Relaxed structures: R-3m Bi(01-12) on Fm-3m RbI(100)

5 cells of Bi(01-12) on 4 of RbI(100), with [21-3-2] along [011]; the film is strained by +2.3% and −3.5% in the plane and +0.6% along its normal. The learned potential PET-MAD placed the film on the substrate, for up to three pairs of terminations. DFT then relaxed up to 6 Å on each side of the interface, with the rest of the substrate held and the rest of the film rigid, and the same atoms of each slab alone.

The interface (Bi40I20Rb20), relaxed in r2SCAN+rVV10:
80
Lattice="10.3452 0 0 0 10.3452 0 0 0 40.96" pbc="T T F"
Rb 0.001 0.005 6.549
Rb 5.174 0.005 6.549
I 2.586 2.59 6.524
I 7.758 2.59 6.524
Rb 0.001 5.177 6.549
Rb 5.174 5.177 6.549
I 2.586 7.763 6.524
I 7.758 7.763 6.524
I 5.168 0.002 10.194
I 10.34 0.002 10.194
Rb 2.597 2.596 10.187
Rb 7.77 2.596 10.187
I 5.168 5.175 10.194
I 10.34 5.175 10.194
Rb 2.597 7.769 10.187
Rb 7.77 7.769 10.187
Rb 0 0 13.852
Rb 5.173 0 13.852
I 2.586 2.586 13.852
I 7.759 2.586 13.852
Rb 0 5.173 13.852
Rb 5.173 5.173 13.852
I 2.586 7.759 13.852
I 7.759 7.759 13.852
Rb 2.574 2.573 17.503
Rb 7.749 2.565 17.489
I 5.167 5.15 17.514
I 10.329 5.15 17.521
Rb 2.574 7.73 17.464
Rb 7.75 7.738 17.506
I 5.159 10.325 17.48
I 10.336 10.325 17.492
I 2.543 2.541 21.14
I 7.726 2.52 21.128
I 2.584 7.698 21.062
I 7.739 7.731 21.15
Rb 5.13 10.302 21.082
Rb 10.338 10.283 21.112
Rb 5.164 5.122 21.161
Rb 10.307 5.128 21.18
Bi 4.289 3.558 24.742
Bi 8.405 5.678 24.739
Bi 3.531 0.567 24.84
Bi 0.149 1.53 24.752
Bi 5.601 6.82 24.831
Bi 2.21 7.726 24.765
Bi 6.371 9.81 24.757
Bi 7.682 2.653 24.858
Bi 1.492 4.701 24.855
Bi 9.735 8.844 24.857
Bi 0.41 1.595 27.845
Bi 4.561 3.669 27.824
Bi 8.686 5.73 27.831
Bi 3.251 0.477 27.937
Bi 1.187 4.615 27.938
Bi 5.316 6.694 27.915
Bi 2.473 7.806 27.861
Bi 6.621 9.887 27.858
Bi 7.399 2.555 27.957
Bi 9.455 8.751 27.954
Bi 3.485 0.597 31.341
Bi 0.122 1.498 31.281
Bi 7.623 2.666 31.341
Bi 4.26 3.567 31.281
Bi 1.416 4.735 31.341
Bi 8.398 5.636 31.281
Bi 5.554 6.804 31.341
Bi 2.191 7.705 31.281
Bi 9.693 8.873 31.341
Bi 6.329 9.774 31.281
Bi 0.356 1.604 34.323
Bi 4.494 3.673 34.323
Bi 8.632 5.742 34.323
Bi 2.425 7.811 34.323
Bi 6.563 9.88 34.323
Bi 3.164 0.419 34.424
Bi 7.302 2.488 34.424
Bi 1.095 4.557 34.424
Bi 5.233 6.626 34.424
Bi 9.371 8.695 34.424

The strained slab of R-3m Bi(01-12) alone (Bi40), relaxed in r2SCAN+rVV10:
40
Lattice="10.3452 0 0 0 10.3452 0 0 0 23.04" pbc="T T F"
Bi 10.213 1.365 6.672
Bi 4.006 3.433 6.672
Bi 8.144 5.503 6.672
Bi 1.937 7.572 6.672
Bi 6.075 9.641 6.672
Bi 3.269 0.434 6.82
Bi 7.407 2.503 6.82
Bi 1.201 4.572 6.82
Bi 5.339 6.641 6.82
Bi 9.477 8.71 6.82
Bi 0.137 1.454 9.767
Bi 4.275 3.523 9.767
Bi 8.413 5.593 9.767
Bi 2.205 7.662 9.767
Bi 6.343 9.731 9.767
Bi 2.974 0.331 9.904
Bi 7.112 2.4 9.904
Bi 0.905 4.468 9.904
Bi 5.043 6.538 9.905
Bi 9.181 8.607 9.904
Bi 10.229 1.422 13.219
Bi 4.022 3.491 13.219
Bi 8.16 5.56 13.219
Bi 1.953 7.629 13.219
Bi 6.091 9.698 13.219
Bi 3.247 0.521 13.28
Bi 7.385 2.59 13.28
Bi 1.178 4.659 13.28
Bi 5.316 6.728 13.28
Bi 9.454 8.797 13.28
Bi 0.118 1.528 16.261
Bi 4.256 3.597 16.261
Bi 8.394 5.666 16.261
Bi 2.187 7.735 16.261
Bi 6.325 9.804 16.261
Bi 2.925 0.343 16.363
Bi 7.064 2.412 16.363
Bi 0.857 4.481 16.363
Bi 4.995 6.55 16.363
Bi 9.133 8.619 16.363
